Relaxed structures: amorphous Si61Al24Y15 oxide

A learned potential made each cell by melting and quenching, and DFT then relaxed it at 0 K.

A cell of the glass, with its volume free (Al9O65Si22Y5), relaxed in r2SCAN+rVV10:
101
Lattice="11.2218 0 0 0 11.2218 0 0 0 11.2218" pbc="T T T"
Al 3.225 1.224 0.283
O 8.906 7.857 0.33
O 8.763 0.975 0.456
Si 0.843 2.574 0.52
O 11.119 3.86 0.488
O 2.196 8.552 0.456
Si 7.205 0.999 0.853
O 6.731 10.624 0.899
O 2.059 0.09 1.011
O 3.487 5.509 1.13
O 10.657 6.267 1.342
O 4.31 1.451 1.582
O 4.359 9.547 1.605
Si 9.491 7.383 1.713
Y 1.784 6.71 1.779
O 6.674 8.356 1.84
Al 2.642 9.798 1.795
Si 5.859 9.757 2.046
O 1.263 2.399 2.053
O 6.753 1.764 2.215
O 10.148 8.659 2.514
Al 1.619 0.85 2.707
Al 4.356 5.299 2.66
O 8.412 6.624 2.655
Si 5.161 2.134 2.76
O 1.533 8.735 2.782
O 4.826 3.67 2.892
O 5.776 6.193 3.024
Si 6.95 7.222 3.02
O 2.755 10.922 3.345
O 6.087 10.364 3.5
Si 0.142 8.671 3.6
O 8.99 1.249 3.69
O 3.063 6.142 3.673
O 0.39 0.833 3.904
O 0.107 7.099 4.124
O 5.154 1.442 4.243
O 7.103 8.004 4.434
Si 10.332 1.548 4.47
Y 7.235 0.74 4.644
O 10.416 3.141 4.805
O 3.906 8.382 4.919
O 0.093 9.608 4.872
Y 4.153 10.511 4.852
Si 3.303 6.924 5.125
O 8.639 10.058 5.403
Si 7.422 9.005 5.627
Si 0.312 6.835 5.721
O 11.11 5.341 6.032
O 4.229 5.866 5.983
O 1.886 7.054 5.997
O 10.18 0.888 6.071
Si 11.083 3.773 6.12
O 6.232 10.056 6.093
Al 10.293 10.281 6.078
O 1.315 3.137 6.301
O 10.427 7.698 6.595
O 7.746 1.971 6.656
O 6.064 4.125 6.849
O 7.756 8.121 6.922
Si 4.621 4.819 7.124
O 3.995 10.898 7.183
Al 9.369 1.766 7.425
O 10.132 3.401 7.446
O 3.64 3.566 7.365
Si 9.078 7.399 7.504
Si 6.831 2.941 7.648
O 8.777 5.871 7.614
Al 5.355 9.892 7.63
Si 2.115 3.068 7.724
O 4.926 8.249 7.81
O 10.699 10.111 7.76
O 2.047 1.529 8.179
O 5.741 1.929 8.307
Al 2.98 0.154 8.531
Al 9.212 4.554 8.604
O 4.634 5.637 8.592
O 7.823 3.528 8.755
O 1.566 4.14 8.775
O 9.238 8.266 8.911
O 9.371 1.205 9.038
Si 4.7 7.264 9.032
Si 10.521 9.303 9.133
O 6.165 10.61 9.084
O 2.545 9.957 9.382
Si 5.663 0.896 9.535
O 3.127 7.35 9.582
O 0.55 8.381 9.581
O 4.066 0.784 9.949
O 9.886 5.309 9.997
Si 2.104 8.586 10.062
Y 2.931 4.902 10.249
O 5.814 7.496 10.152
O 9.996 10.296 10.335
Si 9.856 0.715 10.484
Y 7.388 8.819 10.604
O 6.423 1.567 10.776
O 1.204 5.947 10.928
O 0.004 1.399 10.977
O 2.333 2.699 11.007
Si 10.939 5.36 11.172

A cell of the glass, with its volume free (Al9O65Si22Y5), relaxed in r2SCAN+rVV10:
101
Lattice="10.9872 0 0 0 10.9872 0 0 0 10.9872" pbc="T T T"
O 5.937 3.575 0.18
Si 0.877 0.634 0.294
O 3.352 8.409 0.278
O 10.757 1.824 0.461
Al 5.008 9.02 0.462
Si 0.991 4.923 0.573
O 1.578 6.487 0.563
Si 9.185 6.156 0.689
O 0.059 10.248 0.668
O 8.497 0.333 0.941
O 10.395 5.044 0.929
O 4.883 5.749 0.935
O 9.846 7.636 0.862
O 2.268 1.016 0.983
Y 4.172 1.829 0.968
Si 9.192 1.762 0.954
O 4.944 10.614 1.241
O 1.794 3.859 1.478
O 7.85 5.825 1.487
Al 6.244 6.405 1.793
O 5.896 8.148 1.796
Y 0.693 8.538 1.869
O 9.133 2.551 2.353
Si 5.178 10.759 2.842
O 5.262 1.395 2.89
Si 1.845 3.643 3.115
O 2.35 7.866 3.341
O 3.195 2.794 3.407
O 8.329 8.07 3.378
O 0.529 10.031 3.368
O 3.674 10.336 3.388
O 0.5 2.852 3.592
O 1.982 5.144 3.6
O 6.183 6.359 3.574
Al 6.583 8.295 3.596
O 6.348 10.043 3.612
Si 9.923 2.408 3.746
O 10.86 7.222 3.691
O 5.923 3.732 4.023
Si 3.211 8.986 4.111
O 9.767 0.868 4.223
Al 4.747 2.486 4.162
Al 1.429 6.588 4.266
Si 9.519 7.84 4.402
O 4.602 8.232 4.552
Si 10.669 10.561 4.609
Si 5.809 5.192 4.662
O 9.113 3.388 4.773
O 9.862 9.231 5.197
O 4.355 5.384 5.304
O 9.128 6.596 5.487
O 2.51 9.354 5.493
O 0.33 4.958 5.561
O 6.774 8.071 5.602
O 5.187 1.746 5.73
Al 9.599 4.808 5.688
O 0.62 0.168 5.827
O 6.893 5.203 5.895
O 1.933 6.767 6.016
Si 5.264 8.503 6.047
O 5.178 10.063 6.336
Al 7.595 6.726 6.405
Si 1.924 10.48 6.468
Y 7.521 2.715 6.559
Al 3.589 6.214 6.577
Si 4.693 0.558 6.727
O 3.074 0.593 6.804
Si 1.112 5.536 6.834
O 8.436 0.767 6.87
O 4.603 7.514 7.111
O 9.018 4.222 7.204
O 2.587 4.844 7.349
O 1.523 9.615 7.755
O 7.761 7.103 8.028
O 5.433 0.794 8.136
O 0.24 5.619 8.128
Si 9.1 0.46 8.293
O 7.081 3.042 8.691
O 9.858 1.766 8.797
O 10.083 10.095 8.833
Y 9.891 3.918 9.127
Al 2.486 4.91 9.135
Si 0.736 9.886 9.116
O 2.845 6.621 9.241
O 7.786 10.839 9.198
Si 6.159 0.043 9.383
Si 7.45 6.696 9.524
O 6.116 5.74 9.586
O 1.292 0.292 9.718
O 3.869 4.191 9.913
O 5.456 9.704 9.871
O 1.057 8.522 9.991
O 1.12 4.287 10.066
O 8.778 5.797 10.073
Si 6.921 2.676 10.22
Si 2.308 7.53 10.426
O 6.068 1.277 10.493
O 7.404 7.949 10.51
Si 5.147 4.91 10.593
O 8.406 2.772 10.883
Y 8.907 9.507 10.919

A cell of the glass, with its volume free (Al9O65Si22Y5), relaxed in r2SCAN+rVV10:
101
Lattice="11.1363 0 0 0 11.1363 0 0 0 11.1363" pbc="T T T"
Y 7.066 9.176 0.097
O 9.739 1.871 0.224
Y 6.218 2.822 0.209
O 8.058 3.869 0.168
O 2.797 8.366 0.212
O 6.6 7.183 0.431
Si 8.533 0.841 0.508
O 9.329 10.583 0.681
Al 0.48 5.493 0.785
O 3.933 0.486 0.908
Si 5.762 5.995 0.949
Si 10.163 9.2 0.989
O 1.871 4.619 1.327
Si 2.452 3.143 1.437
O 8.845 8.332 1.384
O 4.268 6.569 1.626
O 7.582 1.392 1.738
Si 3.378 7.976 1.701
O 4.028 3.322 1.833
O 11.024 6.513 2.026
O 6.01 4.967 2.164
O 4.214 9.261 2.158
O 6.83 9.855 2.182
O 11.085 9.121 2.343
Si 3.902 10.858 2.349
O 1.647 2.28 2.534
Al 4.297 4.865 2.643
O 2.156 7.657 2.626
Si 0.552 7.686 2.894
Al 8.174 8.97 2.933
Al 6.972 0.319 3.014
O 2.401 10.969 2.968
O 5.052 0.459 3.213
O 10.934 0.674 3.443
Si 1.373 0.994 3.47
O 8.638 10.579 3.635
O 3.263 5.202 3.936
O 8.295 7.751 4.082
Si 9.868 0.072 4.535
O 6.853 1.283 4.512
O 0.497 7.575 4.486
O 1.73 1.273 5.028
Al 5.279 0.708 5.144
O 10.637 10.037 5.333
O 4.942 10.139 5.33
O 4.207 2.099 5.525
Si 2.939 5.088 5.495
O 9.295 1.116 5.606
O 6.706 6.34 5.623
Si 8.03 7.233 5.563
O 2.624 8.872 5.645
Si 1.432 7.765 5.797
O 2.119 3.735 5.902
Al 7.708 1.671 5.991
Si 2.634 2.193 5.962
O 2.105 6.323 6.117
O 9.3 6.409 6.18
O 4.367 4.964 6.252
Si 4.057 9.275 6.351
O 7.845 8.525 6.59
Al 5.414 6.346 6.723
O 7.74 3.204 6.796
O 6.212 1.043 6.909
O 4.71 7.918 6.921
Si 11.015 9.845 6.902
O 0.446 8.3 6.971
O 0.945 10.894 7.396
O 2.716 1.82 7.554
Y 4.974 3.144 7.639
O 3.89 10.369 7.608
Si 9.553 6.126 7.762
O 9.684 9.99 7.813
O 10.98 5.438 7.996
Si 8.555 8.848 8.015
Al 2.426 0.1 8.12
Si 8.018 3.648 8.326
O 5.693 5.491 8.251
O 8.335 5.223 8.352
O 9.308 7.527 8.591
Y 5.944 11.086 8.788
O 3.45 4.487 9.011
O 2.353 8.644 9.016
O 7.451 9.439 9.033
O 9.332 3.014 9.096
O 6.657 3.12 9.09
Y 1.193 4.474 9.185
Si 4.624 5.522 9.442
O 2.438 0.151 9.843
O 4.665 1.641 9.833
O 4.243 7.026 9.77
Si 3.709 8.538 9.895
O 4.937 9.536 10.137
Al 1.239 8.017 10.229
O 7.324 0.624 10.545
O 1.135 6.298 10.46
Si 3.34 1.143 10.676
Si 9.44 3.335 10.718
O 11.013 8.835 10.836
O 10.762 4.264 10.943
O 5.287 4.968 10.859
O 2.41 2.444 11.087

A cell of the glass, with its volume free (Al8O65Si22Y6), relaxed in r2SCAN+rVV10:
101
Lattice="11.2221 0 0 0 11.2221 0 0 0 11.2221" pbc="T T T"
O 8.977 1.691 0.043
O 1.275 1.591 0.139
O 6.388 2.112 0.051
Si 5.052 2.936 0.169
O 11.166 4.444 0.338
O 3.768 2.011 0.429
O 2.633 10.521 0.363
O 6.487 7.019 0.535
Y 9.186 3.859 0.605
O 10.985 7.666 1.162
Si 2.41 2.037 1.328
Y 1.75 5.41 1.263
Al 11.108 9.434 1.28
O 5.145 3.967 1.447
Al 9.268 0.776 1.496
O 8.841 6.165 1.82
O 9.699 10.337 1.882
O 2.136 3.464 1.951
Si 2.545 10.465 1.993
Al 7.186 6.789 2.116
O 10.234 2.11 2.244
O 7.687 3.465 2.193
O 3.087 6.964 2.18
Si 10.198 6.893 2.335
O 2.503 0.818 2.424
O 1.197 9.681 2.459
O 3.805 9.601 2.583
Si 6.171 4.066 2.672
O 7.904 0.791 2.766
O 11.194 5.671 2.893
O 6.365 5.58 3.105
Si 3.62 8.09 3.139
O 7.332 8.159 3.212
Si 7.621 2.266 3.396
O 10.095 7.899 3.614
Y 8.724 9.805 3.735
O 6.117 2.824 3.788
Si 10.354 2.283 3.852
O 4.892 7.727 4.208
O 0.115 3.463 4.311
O 8.837 2.638 4.397
Si 11.139 5.036 4.431
O 10.843 0.918 4.538
O 2.697 8.162 4.556
Al 6.55 8.005 4.806
O 9.629 5.345 5.013
O 1.059 5.797 5.245
Y 0.557 8.178 5.164
O 10.401 9.778 5.328
O 7.012 9.592 5.38
O 3.909 5.747 5.59
Si 3.774 7.363 5.616
O 8.649 0.248 5.681
Si 10.27 0.094 5.821
O 7.491 6.817 5.777
Si 8.911 6.155 6.212
O 2.593 3.538 6.259
O 6.295 0.665 6.542
Si 7.409 10.74 6.476
Al 2.331 5.231 6.593
O 2.451 0.985 6.744
O 6.489 3.479 6.694
O 4.944 7.888 6.67
O 10.215 7.039 6.82
O 2.404 7.241 6.769
Y 5.67 5.349 7.049
O 1.513 9.538 6.997
O 10.921 0.483 7.203
Si 3.048 2.365 7.234
Si 6.18 2.067 7.414
O 8.397 5.259 7.497
Al 1.335 11.214 7.547
O 4.585 2.183 7.696
O 0.813 5.195 7.839
O 8.034 10.063 7.807
Si 2.049 8.347 7.964
O 3.66 5.203 8.076
Si 11.131 6.502 8.157
Al 4.916 8.245 8.449
O 7.136 1.84 8.682
O 0.756 7.741 8.714
O 2.517 2.951 8.773
O 3.283 8.523 8.913
Si 8.908 5.045 9.032
O 5.793 6.786 9.046
O 5.806 9.591 8.952
O 1.672 0.146 9.204
O 10.058 6.157 9.29
Si 7.374 9.674 9.276
Si 3.387 4.269 9.363
O 9.523 3.643 9.471
Y 0.551 3.48 9.785
O 7.877 8.168 9.759
O 4.787 3.879 10.071
O 7.755 5.44 10.12
Si 6.94 6.91 10.23
Al 7.542 1.282 10.269
O 2.314 4.84 10.422
O 7.706 10.775 10.372
Si 1.415 0.007 10.745
O 0.103 10.379 11.074

A cell of the glass, with its volume free (Al9O65Si22Y5), relaxed in r2SCAN+rVV10:
101
Lattice="10.8719 0 0 0 10.8719 0 0 0 10.8719" pbc="T T T"
O 5.721 9.68 0.023
Si 0.936 8.314 0.098
O 8.228 9.864 0.206
O 4.294 3.672 0.424
Al 10.434 3.659 0.578
O 10.447 1.037 0.658
O 2.377 8.703 0.798
O 6.091 7.003 0.923
Si 6.868 10.418 0.94
O 2.056 0.485 1.128
O 10.755 7.621 1.135
O 6.951 1.137 1.162
O 1.007 3.013 1.301
Al 7.373 2.827 1.414
Si 0.854 1.465 1.642
O 6.337 4.579 1.798
O 9.125 3.5 1.879
Si 4.659 4.078 1.925
Si 2.474 9.958 1.868
Si 6.78 6.192 2.075
O 8.425 6.515 2.122
Si 9.974 7.014 2.381
O 6.721 9.735 2.405
O 3.839 10.389 2.595
O 3.948 5.274 2.677
O 4.712 2.699 2.836
O 1.319 9.454 2.895
O 0.578 1.107 3.149
O 7.337 2.933 3.262
O 10.815 5.944 3.307
Al 4.28 1.006 3.363
O 8.559 0.326 3.453
O 9.867 8.243 3.486
Si 8.859 3.408 3.552
O 6.247 6.545 3.583
Si 7.093 10.66 3.697
O 5.964 0.95 3.987
Al 10.073 0.807 4.124
Si 0.389 8.982 4.088
Al 4.648 5.841 4.189
O 8.842 4.832 4.336
Al 6.014 2.793 4.424
O 9.702 2.463 4.492
Si 10.262 5.54 4.821
O 3.612 1.315 4.95
Y 7.84 7.646 4.863
O 6.889 9.642 4.924
O 10.548 10.158 4.915
O 5.233 4.334 4.993
O 3.767 7.087 5.004
O 1.272 8.088 5.091
O 0.4 4.591 5.643
O 3.302 9.69 5.713
O 9.692 6.678 5.814
Si 2.798 8.121 5.78
O 7.126 2.806 5.883
Si 3.86 0.285 6.157
O 8.432 0.546 6.487
O 6.953 6.486 6.629
O 8.313 8.732 6.676
Al 6.918 10.027 6.732
O 5.379 0.296 6.775
O 0.569 0.672 6.845
Si 8.275 2.122 6.837
O 9.619 3.073 7.07
Si 0.132 3.933 7.114
Y 5.969 4.395 7.135
O 5.585 8.77 7.138
Y 10.104 9.938 7.087
O 2.485 7.751 7.307
O 3.066 0.785 7.561
O 1.41 3.049 7.556
O 4.744 6.22 7.736
Si 5.935 7.319 7.66
Si 1.558 1.438 7.8
Y 8.812 6.736 7.987
O 10.848 5.226 8.187
O 7.572 2.265 8.314
O 7.796 4.812 8.615
Al 3.306 6.872 8.564
O 7.141 10.26 8.614
O 4.892 3.534 8.674
Y 4.824 10.442 8.947
O 9.327 8.596 8.987
O 9.569 0.215 9.139
O 6.748 7.411 9.093
O 2.485 5.443 9.173
O 1.166 1.174 9.366
Si 7.973 3.41 9.395
Si 0.951 5.677 9.522
O 4.166 8.085 9.544
Si 8.451 9.865 9.484
O 0.965 7.33 9.687
Si 10.87 0.363 10.133
O 4.8 1.315 10.114
Si 5.072 2.874 10.09
O 9.322 3.164 10.187
Al 5.656 7.936 10.447
O 0.443 9.718 10.385
O 6.759 3.216 10.554
O 0.173 5.138 10.798
